Relaxed structures from a DFT study of these cases:
- H2 adsorbed on Si(100)-(2×1), with one H on each dimer atom, carrying the product of Si-H* + RuCpEt(CO)2 → Si-RuEt(CO)2* + CpH
- the reaction RuEt(CO)2* + H2 → RuH(CO)2* + C2H6 (with further changes of bonds) on Si(100)-(2×1), with one H on each dimer atom, carrying the product of Si-H* + RuCpEt(CO)2 → Si-RuEt(CO)2* + CpH

They can include metastable forms and reference structures, such as a clean host or a free molecule. Learned potentials proposed many of the starting structures, and made any amorphous part.

A slab (C4H28O2RuSi56), relaxed in r2SCAN+rVV10 with the first 32 atoms held:
91
Lattice="10.8715 0 0 0 10.8715 0 0 0 27.5" pbc="T T F"
H 0.806 0.806 6.006
H 6.239 0.804 6
H 1.912 1.912 6.006
H 7.35 1.914 6
H 3.524 3.524 6.006
H 8.957 3.522 6
H 4.63 4.63 6.006
H 10.068 4.632 6
H 0.804 6.239 6
H 6.242 6.242 6.006
H 7.348 7.348 6.006
H 1.914 7.35 6
H 3.522 8.957 6
H 8.959 8.959 6.006
H 4.632 10.068 6
H 10.066 10.066 6.006
Si 0 0 6.928
Si 5.436 0 6.928
Si 2.718 2.718 6.928
Si 8.154 2.718 6.928
Si 0 5.436 6.928
Si 5.436 5.436 6.928
Si 2.718 8.154 6.928
Si 8.154 8.154 6.928
Si 4.077 1.359 8.287
Si 9.513 1.359 8.287
Si 1.359 4.077 8.287
Si 6.795 4.077 8.287
Si 4.077 6.795 8.287
Si 9.513 6.795 8.287
Si 1.359 9.513 8.287
Si 6.795 9.513 8.287
Si 8.13 0.022 9.641
Si 5.46 2.697 9.646
Si 10.85 2.741 9.643
Si 2.702 5.457 9.642
Si 0.024 8.133 9.636
Si 5.412 8.176 9.647
Si 2.743 10.846 9.645
Si 8.168 5.417 9.651
Si 1.363 1.359 10.917
Si 4.084 4.083 10.928
Si 6.781 6.796 10.938
Si 9.517 9.515 10.91
Si 6.789 1.349 11.081
Si 9.513 4.078 11.079
Si 1.363 6.799 11.066
Si 4.078 9.51 11.089
Si 0.002 0.001 12.23
Si 2.729 2.713 12.231
Si 8.163 8.156 12.226
Si 5.426 5.439 12.277
Si 8.151 2.71 12.466
Si 0.018 5.442 12.461
Si 2.706 8.154 12.481
Si 5.436 10.862 12.497
Si 9.594 1.297 13.709
Si 4.002 1.432 13.738
Si 1.454 4.019 13.703
Si 6.732 4.135 13.725
Si 9.466 6.874 13.697
Si 6.9 9.445 13.727
Si 1.28 9.593 13.732
Si 4.138 6.756 13.769
Si 2.182 0.535 14.94
Si 0.498 2.247 14.921
Si 7.719 5.902 14.916
Si 6.06 7.605 14.916
Si 10.356 8.667 14.938
Si 8.678 10.387 14.94
Si 4.951 3.211 14.957
Si 3.235 4.898 14.988
H 0.121 2.621 16.316
H 8.104 5.532 16.309
Ru 4.132 7.701 16.308
H 10.694 8.287 16.336
H 4.575 10.151 16.316
H 8.304 10.765 16.334
H 2.499 0.19 16.355
H 5.326 2.827 16.35
H 2.774 5.059 16.397
C 4.845 9.486 17.155
H 5.931 9.48 17.232
C 2.478 7.698 17.314
C 5.044 6.679 17.481
O 1.627 7.572 18.074
O 5.6 5.998 18.229
H 3.143 10.043 18.389
C 4.228 9.947 18.454
H 4.628 0.055 18.741
H 4.453 9.254 19.268

A slab (C4H30O2RuSi56), relaxed in r2SCAN+rVV10 with the first 32 atoms held:
93
Lattice="10.8715 0 0 0 10.8715 0 0 0 27.5" pbc="T T F"
H 0.806 0.806 6.006
H 6.239 0.804 6
H 1.912 1.912 6.006
H 7.35 1.914 6
H 3.524 3.524 6.006
H 8.957 3.522 6
H 4.63 4.63 6.006
H 10.068 4.632 6
H 0.804 6.239 6
H 6.242 6.242 6.006
H 7.348 7.348 6.006
H 1.914 7.35 6
H 3.522 8.957 6
H 8.959 8.959 6.006
H 4.632 10.068 6
H 10.066 10.066 6.006
Si 0 0 6.928
Si 5.436 0 6.928
Si 2.718 2.718 6.928
Si 8.154 2.718 6.928
Si 0 5.436 6.928
Si 5.436 5.436 6.928
Si 2.718 8.154 6.928
Si 8.154 8.154 6.928
Si 4.077 1.359 8.287
Si 9.513 1.359 8.287
Si 1.359 4.077 8.287
Si 6.795 4.077 8.287
Si 4.077 6.795 8.287
Si 9.513 6.795 8.287
Si 1.359 9.513 8.287
Si 6.795 9.513 8.287
Si 8.129 0.023 9.644
Si 5.46 2.693 9.646
Si 10.849 2.742 9.643
Si 8.175 5.414 9.641
Si 2.696 5.458 9.643
Si 0.023 8.132 9.645
Si 5.413 8.18 9.645
Si 2.744 10.847 9.642
Si 1.362 1.357 10.912
Si 4.078 4.077 10.92
Si 6.797 6.799 10.915
Si 9.507 9.51 10.92
Si 6.79 1.351 11.089
Si 9.507 4.076 11.079
Si 1.365 6.797 11.083
Si 4.082 9.52 11.089
Si 10.87 0.002 12.224
Si 2.724 2.708 12.232
Si 5.44 5.442 12.229
Si 8.149 8.152 12.243
Si 8.147 2.715 12.48
Si 10.868 5.439 12.469
Si 2.729 8.157 12.485
Si 5.442 10.865 12.51
Si 9.583 1.28 13.716
Si 4.003 1.439 13.747
Si 1.423 3.996 13.697
Si 6.716 4.155 13.717
Si 4.182 6.739 13.728
Si 9.44 6.864 13.722
Si 1.282 9.591 13.712
Si 6.861 9.405 13.756
Si 2.191 0.514 14.938
Si 0.495 2.218 14.931
Si 4.918 3.253 14.946
Si 3.205 4.943 14.896
Si 7.647 5.938 14.931
Si 10.373 8.657 14.934
Si 8.667 10.359 14.936
Si 5.937 7.645 15.057
H 2.524 0.127 16.343
H 0.122 2.601 16.327
H 2.78 5.321 16.283
H 8.061 5.516 16.304
H 10.775 8.286 16.325
H 8.317 10.747 16.336
H 5.286 2.939 16.356
H 3.683 7.515 16.683
O 5.352 0.266 16.884
H 3.477 8.228 17.013
C 5.272 10.006 17.052
Ru 5.298 8.118 17.334
H 4.562 5.431 17.583
C 7.116 8.14 17.69
O 8.238 8.136 17.928
C 5.259 6.103 18.072
H 6.229 5.633 18.194
H 4.654 7.95 19.183
C 4.723 6.79 19.292
H 3.693 6.529 19.532
H 5.358 6.702 20.172

A slab (C4H30O2RuSi56), relaxed in r2SCAN+rVV10 with the first 32 atoms held:
93
Lattice="10.8715 0 0 0 10.8715 0 0 0 27.5" pbc="T T F"
H 0.806 0.806 6.006
H 6.239 0.804 6
H 1.912 1.912 6.006
H 7.35 1.914 6
H 3.524 3.524 6.006
H 8.957 3.522 6
H 4.63 4.63 6.006
H 10.068 4.632 6
H 0.804 6.239 6
H 6.242 6.242 6.006
H 7.348 7.348 6.006
H 1.914 7.35 6
H 3.522 8.957 6
H 8.959 8.959 6.006
H 4.632 10.068 6
H 10.066 10.066 6.006
Si 0 0 6.928
Si 5.436 0 6.928
Si 2.718 2.718 6.928
Si 8.154 2.718 6.928
Si 0 5.436 6.928
Si 5.436 5.436 6.928
Si 2.718 8.154 6.928
Si 8.154 8.154 6.928
Si 4.077 1.359 8.287
Si 9.513 1.359 8.287
Si 1.359 4.077 8.287
Si 6.795 4.077 8.287
Si 4.077 6.795 8.287
Si 9.513 6.795 8.287
Si 1.359 9.513 8.287
Si 6.795 9.513 8.287
Si 8.132 0.022 9.641
Si 5.458 2.696 9.649
Si 10.848 2.741 9.639
Si 8.174 5.417 9.643
Si 2.698 5.462 9.642
Si 0.023 8.131 9.649
Si 5.409 8.176 9.644
Si 2.745 10.843 9.642
Si 1.362 1.357 10.905
Si 4.082 4.09 10.924
Si 6.787 6.795 10.92
Si 9.507 9.513 10.922
Si 6.791 1.346 11.082
Si 9.516 4.083 11.074
Si 1.374 6.801 11.086
Si 4.072 9.503 11.091
Si 2.716 2.721 12.215
Si 8.135 8.156 12.236
Si 0.011 10.868 12.225
Si 5.44 5.446 12.26
Si 8.155 2.716 12.459
Si 0.013 5.441 12.469
Si 2.729 8.146 12.517
Si 5.435 10.849 12.489
Si 9.59 1.291 13.69
Si 4.001 1.435 13.696
Si 1.439 4.002 13.711
Si 6.735 4.136 13.718
Si 9.449 6.879 13.693
Si 1.28 9.59 13.741
Si 4.174 6.724 13.791
Si 6.841 9.403 13.764
Si 2.203 0.539 14.922
Si 0.491 2.225 14.924
Si 4.943 3.2 14.929
Si 3.235 4.894 14.944
Si 7.697 5.914 14.91
Si 10.328 8.683 14.928
Si 8.642 10.395 14.907
Si 5.977 7.603 15.081
H 2.598 0.225 16.328
H 0.115 2.597 16.32
H 5.309 2.786 16.316
H 2.849 5.21 16.35
H 8.146 5.522 16.28
H 2.195 7.615 16.274
H 10.635 8.305 16.331
H 8.286 10.824 16.291
H 4.532 9.55 16.937
H 5.295 9.828 16.976
H 2.258 9.132 17.16
C 2.269 8.047 17.277
Ru 5.481 8.03 17.37
C 7.318 8.479 17.647
C 5.747 6.229 17.719
H 1.353 7.764 17.807
O 5.871 5.114 17.953
C 3.502 7.543 17.995
O 8.377 8.635 18.066
H 3.364 6.494 18.258
H 3.646 8.083 18.957

A slab (C4H28O2RuSi56), relaxed in r2SCAN+rVV10 with the first 32 atoms held:
91
Lattice="10.8715 0 0 0 10.8715 0 0 0 27.5" pbc="T T F"
H 0.806 0.806 6.006
H 6.239 0.804 6
H 1.912 1.912 6.006
H 7.35 1.914 6
H 3.524 3.524 6.006
H 8.957 3.522 6
H 4.63 4.63 6.006
H 10.068 4.632 6
H 0.804 6.239 6
H 6.242 6.242 6.006
H 7.348 7.348 6.006
H 1.914 7.35 6
H 3.522 8.957 6
H 8.959 8.959 6.006
H 4.632 10.068 6
H 10.066 10.066 6.006
Si 0 0 6.928
Si 5.436 0 6.928
Si 2.718 2.718 6.928
Si 8.154 2.718 6.928
Si 0 5.436 6.928
Si 5.436 5.436 6.928
Si 2.718 8.154 6.928
Si 8.154 8.154 6.928
Si 4.077 1.359 8.287
Si 9.513 1.359 8.287
Si 1.359 4.077 8.287
Si 6.795 4.077 8.287
Si 4.077 6.795 8.287
Si 9.513 6.795 8.287
Si 1.359 9.513 8.287
Si 6.795 9.513 8.287
Si 8.13 0.022 9.641
Si 5.46 2.697 9.646
Si 10.85 2.741 9.643
Si 2.702 5.456 9.642
Si 0.024 8.132 9.636
Si 5.412 8.176 9.647
Si 2.743 10.846 9.645
Si 8.167 5.418 9.651
Si 1.362 1.358 10.916
Si 4.084 4.083 10.929
Si 6.78 6.796 10.938
Si 9.518 9.514 10.909
Si 6.789 1.35 11.081
Si 9.513 4.078 11.079
Si 1.364 6.799 11.066
Si 4.078 9.509 11.089
Si 0.002 0.001 12.229
Si 2.729 2.711 12.23
Si 8.164 8.155 12.225
Si 5.425 5.44 12.279
Si 8.151 2.711 12.467
Si 0.017 5.441 12.462
Si 2.707 8.154 12.482
Si 5.436 10.862 12.495
Si 9.594 1.297 13.71
Si 4.003 1.432 13.736
Si 1.454 4.016 13.701
Si 6.732 4.136 13.726
Si 9.466 6.874 13.698
Si 6.9 9.445 13.725
Si 1.28 9.593 13.732
Si 4.137 6.757 13.774
Si 2.184 0.533 14.939
Si 0.499 2.246 14.921
Si 7.718 5.904 14.918
Si 6.06 7.609 14.92
Si 10.356 8.668 14.938
Si 8.676 10.386 14.939
Si 4.95 3.211 14.957
Si 3.232 4.896 14.987
H 0.123 2.621 16.316
H 5.323 2.826 16.35
H 8.105 5.534 16.31
Ru 4.135 7.711 16.317
H 10.693 8.29 16.336
H 8.301 10.764 16.334
H 2.504 0.187 16.353
H 2.768 5.048 16.396
H 4.592 10.152 16.358
C 4.842 9.479 17.198
C 2.475 7.672 17.31
H 5.926 9.466 17.296
C 5.039 6.667 17.475
O 1.619 7.507 18.058
O 5.589 5.972 18.215
H 3.116 10.031 18.398
C 4.198 9.929 18.488
H 4.597 0.032 18.794
H 4.402 9.227 19.298

A slab (C2H24O2RuSi56), relaxed in r2SCAN+rVV10 with the first 32 atoms held:
85
Lattice="10.8715 0 0 0 10.8715 0 0 0 27.5" pbc="T T F"
H 0.806 0.806 6.006
H 6.239 0.804 6
H 1.912 1.912 6.006
H 7.35 1.914 6
H 3.524 3.524 6.006
H 8.957 3.522 6
H 4.63 4.63 6.006
H 10.068 4.632 6
H 0.804 6.239 6
H 6.242 6.242 6.006
H 7.348 7.348 6.006
H 1.914 7.35 6
H 3.522 8.957 6
H 8.959 8.959 6.006
H 4.632 10.068 6
H 10.066 10.066 6.006
Si 0 0 6.928
Si 5.436 0 6.928
Si 2.718 2.718 6.928
Si 8.154 2.718 6.928
Si 0 5.436 6.928
Si 5.436 5.436 6.928
Si 2.718 8.154 6.928
Si 8.154 8.154 6.928
Si 4.077 1.359 8.287
Si 9.513 1.359 8.287
Si 1.359 4.077 8.287
Si 6.795 4.077 8.287
Si 4.077 6.795 8.287
Si 9.513 6.795 8.287
Si 1.359 9.513 8.287
Si 6.795 9.513 8.287
Si 2.723 0.019 9.616
Si 8.134 0.015 9.644
Si 5.466 2.678 9.64
Si 2.697 5.453 9.641
Si 0.018 8.123 9.649
Si 5.421 8.165 9.638
Si 10.849 2.749 9.651
Si 8.178 5.417 9.671
Si 1.35 1.369 10.936
Si 4.047 4.025 10.901
Si 9.49 9.488 10.93
Si 6.754 6.764 10.964
Si 4.094 9.579 10.99
Si 6.812 1.354 11.088
Si 9.554 4.098 11.119
Si 1.371 6.791 11.084
Si 10.851 10.867 12.221
Si 2.726 2.7 12.276
Si 5.368 5.348 12.256
Si 8.131 8.122 12.271
Si 2.714 8.281 12.347
Si 8.165 2.73 12.477
Si 5.45 10.84 12.47
Si 0.083 5.429 12.563
Si 4.29 6.996 13.505
Si 9.585 1.284 13.713
Si 4.017 1.369 13.718
Si 6.705 4.121 13.739
Si 9.455 6.856 13.746
Si 1.274 9.594 13.705
Si 1.538 3.978 13.849
Si 6.861 9.427 13.775
H 3.028 6.59 14.49
Si 2.211 0.476 14.946
Si 0.503 2.175 14.945
Si 7.645 5.922 14.928
Si 10.356 8.676 14.938
Si 8.662 10.387 14.949
Si 5.081 3.008 15.014
Si 5.954 7.617 14.997
Si 3.217 4.383 15.562
Ru 3.848 6.616 16.044
H 2.588 0.067 16.332
H 0.111 2.52 16.343
H 5.649 2.456 16.282
H 7.997 5.533 16.325
H 10.734 8.348 16.34
H 8.317 10.77 16.349
H 2.615 3.656 16.728
C 2.208 6.482 16.907
O 1.217 6.441 17.488
C 4.82 6.345 17.641
O 5.403 6.091 18.593
